Relaxed point defects in SnBiI5 (C2/m)

Each is one defect in a periodic cell, named by the atoms that it adds and removes. Nearby atoms may have rearranged, and its site needn't be the most stable one. Unless it was free, the lattice is the bulk crystal's, which may come from another functional.

One interstitial H atom (Bi8HI40Sn8, charge +1), loosely relaxed in r2SCAN+rVV10:
57
Lattice="3.8501 11.0388 -7 3.8501 -11.0388 -7 -15.2741 0 -0.0623" pbc="T T T"
I -1.249 -2.139 -12.281
I -5.034 -0.041 -12.276
I -1.265 2.152 -12.269
I 6.347 2.184 -12.259
I 6.378 -2.119 -12.238
I 2.581 0.045 -12.233
H -5.831 2.968 -10.196
I -10.166 -4.273 -8.952
I -6.385 1.977 -9.014
I -6.329 6.77 -8.957
I -6.38 -6.751 -8.925
I 1.304 -6.7 -8.905
I -2.541 -4.301 -8.905
I -6.315 -2.196 -8.873
I -10.165 0.043 -8.881
I -2.492 4.318 -8.919
I -10.173 4.374 -8.941
I 1.283 6.746 -8.888
I 1.324 -2.112 -8.797
I -2.478 0.019 -8.815
I 1.313 2.213 -8.803
Bi -7.618 -8.888 -7.061
Sn -7.618 -4.196 -7.061
Bi -7.591 8.909 -7.095
Bi -0.024 -8.853 -7.048
Sn -3.825 -6.759 -7.024
Sn 3.806 -6.768 -7.035
Sn 0.038 -4.231 -7.025
Bi -3.767 -2.156 -7.034
Bi 3.841 -2.129 -7.023
Bi 3.826 2.178 -7.036
Sn -7.692 4.438 -6.976
Sn 0.087 4.371 -7.046
Sn -3.774 6.818 -7.046
Sn 3.798 6.832 -7.032
Bi -0.004 8.952 -7.007
Bi -3.601 2.178 -6.946
I -8.88 -2.074 -5.315
I -5.12 0.055 -5.331
I -8.886 2.213 -5.324
I -1.26 -6.699 -5.168
I -1.298 -2.154 -5.223
I 2.589 0.04 -5.22
I -1.253 2.169 -5.199
I -5.047 4.331 -5.177
I -8.82 6.659 -5.205
I -8.885 -6.746 -5.117
I -5.062 -4.252 -5.15
I 2.584 -4.259 -5.142
I 2.579 4.333 -5.137
I -1.246 6.773 -5.145
I -13.995 -2.133 -1.859
I -10.191 0.029 -1.858
I -6.343 -2.115 -1.824
I -2.576 0.028 -1.824
I -14.008 2.157 -1.845
I -6.377 2.2 -1.836

One interstitial H atom (Bi8HI40Sn8, charge -1), loosely relaxed in r2SCAN+rVV10:
57
Lattice="3.8501 11.0388 -7 3.8501 -11.0388 -7 -15.2741 0 -0.0623" pbc="T T T"
I 6.296 -2.146 -12.247
I -1.022 -1.813 -12.215
I -4.993 -0.105 -12.223
I 2.616 0.036 -12.199
I 6.413 2.158 -12.222
I -1.244 2.259 -12.185
I -6.256 6.799 -9.275
I -10.157 -4.316 -8.97
I -2.53 -4.316 -8.983
I -6.348 -6.799 -8.887
I 1.329 -6.781 -8.906
I -10.13 0.062 -8.898
I -10.049 4.385 -8.913
I 1.161 6.729 -8.901
I -6.316 -2.145 -8.826
I 1.349 -2.097 -8.821
I -2.529 -0.005 -8.835
I 1.393 2.244 -8.812
I -6.3 2.266 -8.765
I -2.581 4.346 -8.797
Sn -11.376 -6.807 -7.063
Sn -7.612 -4.309 -7.08
Sn 0.055 -4.261 -7.097
Bi -3.79 -2.181 -7.068
Bi -11.386 -2.106 -7.122
Bi -11.355 2.243 -7.075
Bi -7.604 -9.096 -7.008
Bi 0.038 -8.901 -7.015
Sn -3.817 -6.786 -7.05
Bi -3.778 2.128 -7.008
Sn 0.004 4.267 -6.976
Sn -7.487 4.478 -7.003
Sn 3.793 6.846 -7.031
Bi -0.121 8.825 -7.01
Sn -4.155 6.782 -6.869
Bi -7.342 8.448 -6.845
H -6.277 6.857 -6.333
I -8.842 -2.063 -5.406
I -1.262 -2.215 -5.271
I -1.226 2.074 -5.25
I -8.821 2.3 -5.321
I -8.865 -6.76 -5.203
I -1.188 -6.682 -5.174
I -5.075 -4.316 -5.18
I 2.577 -4.261 -5.209
I -5.053 -0.072 -5.244
I 2.68 0.034 -5.228
I 2.572 4.267 -5.098
I -1.325 6.674 -5.131
I -5.022 4.122 -5.012
I -9.16 6.672 -5.034
I -13.864 -2.257 -1.763
I -6.453 -2.257 -1.773
I -10.18 -0.095 -1.782
I -2.626 -0.06 -1.802
I -13.974 2.085 -1.803
I -6.371 2.09 -1.747

One interstitial H atom (Bi8HI40Sn8, atomic moments summing to 0.7 μB), relaxed in r2SCAN+rVV10:
57
Lattice="3.8501 11.0388 -7 3.8501 -11.0388 -7 -15.2741 0 -0.0623" pbc="T T T"
I -1.231 -2.201 -12.258
I -4.994 0.027 -12.349
I 2.571 0.031 -12.253
I -1.268 2.165 -12.281
I 6.398 -2.119 -12.23
I 6.345 2.163 -12.236
H -5.79 3.208 -10.317
I -6.284 2.038 -9.06
I -2.468 4.306 -8.951
I 1.285 -6.681 -8.887
I -6.347 -6.619 -8.929
I -10.174 -4.274 -8.908
I -2.542 -4.289 -8.916
I -10.185 0.031 -8.877
I -10.16 4.357 -8.943
I -6.345 6.618 -8.883
I 1.29 6.741 -8.89
I -6.354 -2.224 -8.824
I 1.324 -2.131 -8.811
I -2.47 -0.012 -8.844
I 1.333 2.22 -8.819
Bi -7.52 8.948 -7.164
Bi -7.648 -8.827 -7.099
Bi -0.022 -8.836 -7.052
Bi -3.782 -2.164 -7.052
Sn 0.099 4.357 -7.056
Sn -11.411 6.836 -7.076
Sn -3.774 6.788 -7.052
Sn -11.444 -6.758 -7.01
Sn -3.863 -6.777 -7.024
Sn -7.64 -4.261 -7.005
Sn 0.022 -4.226 -7.027
Bi 3.828 -2.12 -6.991
Bi -3.617 2.164 -7.013
Bi 3.842 2.178 -7.006
Sn -7.679 4.363 -6.979
Bi 0.013 8.937 -7.016
I -8.915 -2.091 -5.307
I -5.101 0.058 -5.339
I -8.936 2.155 -5.263
I -1.231 -6.696 -5.16
I -1.311 -2.126 -5.235
I 2.536 0.058 -5.226
I -1.26 2.165 -5.23
I -5.021 4.303 -5.203
I -8.843 6.591 -5.207
I -5.059 -4.25 -5.14
I 2.519 -4.221 -5.109
I 2.583 4.334 -5.135
I -1.214 6.764 -5.142
I -9.16 -6.476 -4.815
I -10.046 -0.312 -2.024
I -13.988 -2.137 -1.865
I -14.027 2.245 -1.857
I -6.327 -2.133 -1.821
I -2.587 0.035 -1.836
I -6.378 2.203 -1.841
